Relaxed structures from a DFT study of B at the Σ17 (530)[001] symmetric tilt grain boundary in bcc Mo

They can include metastable forms and reference structures, such as a clean host or a free molecule. Learned potentials proposed many of the starting structures, and made any amorphous part.

A bicrystal and its third vector (Mo144), relaxed in r2SCAN:
144
Lattice="9.4523 0 0 4.7262 9.186 0 0 0 26.3677" pbc="T T T"
Mo 3.282 4.906 0.52
Mo 6.433 4.906 0.52
Mo 9.583 4.906 0.52
Mo 4.806 7.106 0.644
Mo 7.956 7.106 0.644
Mo 11.107 7.106 0.644
Mo 2.118 0.155 1.606
Mo 5.269 0.155 1.606
Mo 8.419 0.155 1.606
Mo 3.646 2.295 1.948
Mo 6.797 2.295 1.948
Mo 9.948 2.295 1.948
Mo 5.046 4.446 2.577
Mo 8.197 4.446 2.577
Mo 11.348 4.446 2.577
Mo 3.483 6.644 3.038
Mo 6.633 6.644 3.038
Mo 9.784 6.644 3.038
Mo 5.148 8.763 3.645
Mo 8.299 8.763 3.645
Mo 11.45 8.763 3.645
Mo 1.99 1.778 4.175
Mo 5.141 1.778 4.175
Mo 8.292 1.778 4.175
Mo 3.541 3.924 4.697
Mo 6.692 3.924 4.697
Mo 9.843 3.924 4.697
Mo 5.114 6.085 5.235
Mo 8.264 6.085 5.235
Mo 11.415 6.085 5.235
Mo 6.696 8.237 5.789
Mo 9.847 8.237 5.789
Mo 12.998 8.237 5.789
Mo 3.548 1.217 6.316
Mo 6.699 1.217 6.316
Mo 9.85 1.217 6.316
Mo 1.966 3.376 6.868
Mo 5.117 3.376 6.868
Mo 8.267 3.376 6.868
Mo 3.544 5.542 7.395
Mo 6.695 5.542 7.395
Mo 9.845 5.542 7.395
Mo 5.126 7.694 7.949
Mo 8.277 7.694 7.949
Mo 11.428 7.694 7.949
Mo 1.972 0.669 8.487
Mo 5.123 0.669 8.487
Mo 8.274 0.669 8.487
Mo 3.524 2.815 9.009
Mo 6.675 2.815 9.009
Mo 9.825 2.815 9.009
Mo 5.092 5.016 9.538
Mo 8.242 5.016 9.538
Mo 11.393 5.016 9.538
Mo 6.757 7.135 10.146
Mo 9.908 7.135 10.146
Mo 13.059 7.135 10.146
Mo 0.467 0.147 10.607
Mo 3.618 0.147 10.607
Mo 6.769 0.147 10.607
Mo 1.868 2.298 11.236
Mo 5.019 2.298 11.236
Mo 8.169 2.298 11.236
Mo 3.396 4.438 11.578
Mo 6.547 4.438 11.578
Mo 9.697 4.438 11.578
Mo 5.434 6.673 12.539
Mo 8.585 6.673 12.539
Mo 11.736 6.673 12.539
Mo 6.958 8.873 12.664
Mo 10.109 8.873 12.664
Mo 13.26 8.873 12.664
Mo 4.595 4.28 13.704
Mo 7.746 4.28 13.704
Mo 10.897 4.28 13.704
Mo 3.071 2.08 13.828
Mo 6.222 2.08 13.828
Mo 9.373 2.08 13.828
Mo 5.759 9.031 14.79
Mo 8.91 9.031 14.79
Mo 12.061 9.031 14.79
Mo 4.231 6.891 15.132
Mo 7.382 6.891 15.132
Mo 10.532 6.891 15.132
Mo 2.831 4.74 15.761
Mo 5.981 4.74 15.761
Mo 9.132 4.74 15.761
Mo 4.394 2.542 16.222
Mo 7.545 2.542 16.222
Mo 10.696 2.542 16.222
Mo 2.729 0.423 16.829
Mo 5.879 0.423 16.829
Mo 9.03 0.423 16.829
Mo 5.887 7.408 17.359
Mo 9.038 7.408 17.359
Mo 12.188 7.408 17.359
Mo 4.336 5.262 17.881
Mo 7.486 5.262 17.881
Mo 10.637 5.262 17.881
Mo 2.763 3.101 18.419
Mo 5.914 3.101 18.419
Mo 9.065 3.101 18.419
Mo 1.181 0.949 18.972
Mo 4.332 0.949 18.972
Mo 7.482 0.949 18.972
Mo 4.329 7.969 19.5
Mo 7.48 7.969 19.5
Mo 10.63 7.969 19.5
Mo 5.911 5.81 20.052
Mo 9.062 5.81 20.052
Mo 12.213 5.81 20.052
Mo 4.333 3.644 20.579
Mo 7.484 3.644 20.579
Mo 10.635 3.644 20.579
Mo 2.751 1.492 21.133
Mo 5.901 1.492 21.133
Mo 9.052 1.492 21.133
Mo 5.904 8.517 21.671
Mo 9.055 8.517 21.671
Mo 12.206 8.517 21.671
Mo 4.353 6.371 22.193
Mo 7.504 6.371 22.193
Mo 10.655 6.371 22.193
Mo 2.785 4.17 22.722
Mo 5.936 4.17 22.722
Mo 9.087 4.17 22.722
Mo 1.12 2.051 23.33
Mo 4.27 2.051 23.33
Mo 7.421 2.051 23.33
Mo 7.409 9.039 23.791
Mo 10.56 9.039 23.791
Mo 13.711 9.039 23.791
Mo 6.009 6.888 24.42
Mo 9.16 6.888 24.42
Mo 12.311 6.888 24.42
Mo 4.481 4.748 24.762
Mo 7.632 4.748 24.762
Mo 10.783 4.748 24.762
Mo 2.443 2.513 25.723
Mo 5.593 2.513 25.723
Mo 8.744 2.513 25.723
Mo 0.919 0.313 25.848
Mo 4.07 0.313 25.848
Mo 7.22 0.313 25.848

A bicrystal and its third vector (Mo48), relaxed in r2SCAN:
{"group": "P2_1/c", "cell": {"a": 3.151, "b": 26.372, "c": 9.32, "beta": 99.73}, "sites": [["Mo", "4e", 0.0462, 0.0515, 0.0874], ["Mo", "4e", 0.0881, 0.2254, 0.9758], ["Mo", "4e", 0.111, 0.6117, 0.7045], ["Mo", "4e", 0.1563, 0.1522, 0.2653], ["Mo", "4e", 0.1928, 0.5104, 0.8826], ["Mo", "4e", 0.2714, 0.0917, 0.5562], ["Mo", "4e", 0.2828, 0.6762, 0.0005], ["Mo", "4e", 0.3086, 0.7303, 0.2846], ["Mo", "4e", 0.3197, 0.1892, 0.7324], ["Mo", "4e", 0.3376, 0.5718, 0.1774], ["Mo", "4e", 0.4263, 0.0305, 0.8532], ["Mo", "4e", 0.4671, 0.6348, 0.4738]]}
